Relaxed crystal structures

MoRuSn4 (P4/nbm), relaxed in r2SCAN:
{"group": "P4/nbm", "origin": 1, "cell": {"a": 6.677, "c": 5.45}, "sites": [["Ru", "2a", 0, 0, 0], ["Mo", "2b", 0, 0, 0.5], ["Sn", "8m", 0.1569, 0.6569, 0.2476]]}

MoSn2 (I4/mcm), relaxed in r2SCAN:
{"group": "I4/mcm", "cell": {"a": 6.786, "c": 5.413}, "sites": [["Mo", "4a", 0, 0, 0.25], ["Sn", "8h", 0.1545, 0.6545, 0]]}

TiRuSn4 (P6222), relaxed in r2SCAN:
{"group": "P6_222", "cell": {"a": 5.522, "c": 14.058}, "sites": [["Ru", "3b", 0, 0, 0.5], ["Ti", "3d", 0.5, 0, 0.5], ["Sn", "6f", 0.5, 0, 0.1093], ["Sn", "6i", 0.1712, 0.3424, 0]]}

NbRu3Sn2 (P-3m1), relaxed in PBE:
{"group": "P-3m1", "cell": {"a": 4.514, "c": 5.634}, "sites": [["Nb", "1a", 0, 0, 0], ["Sn", "2d", "1/3", "2/3", 0.3242], ["Ru", "1b", 0, 0, 0.5], ["Ru", "2d", "1/3", "2/3", 0.8406]]}

TiRu3Sn2 (P-3m1), relaxed in r2SCAN:
{"group": "P-3m1", "cell": {"a": 4.439, "c": 5.508}, "sites": [["Ti", "1a", 0, 0, 0], ["Sn", "2d", "1/3", "2/3", 0.3211], ["Ru", "1b", 0, 0, 0.5], ["Ru", "2d", "1/3", "2/3", 0.8353]]}

ScRu3Sn2 (P-3m1), relaxed in r2SCAN:
{"group": "P-3m1", "cell": {"a": 4.527, "c": 5.483}, "sites": [["Sc", "1a", 0, 0, 0], ["Sn", "2d", "1/3", "2/3", 0.3158], ["Ru", "1b", 0, 0, 0.5], ["Ru", "2d", "1/3", "2/3", 0.8182]]}

Ru3AlSn2 (P-3m1), relaxed in r2SCAN:
{"group": "P-3m1", "cell": {"a": 4.42, "c": 5.44}, "sites": [["Al", "1a", 0, 0, 0], ["Sn", "2d", "1/3", "2/3", 0.3225], ["Ru", "1b", 0, 0, 0.5], ["Ru", "2d", "1/3", "2/3", 0.8342]]}
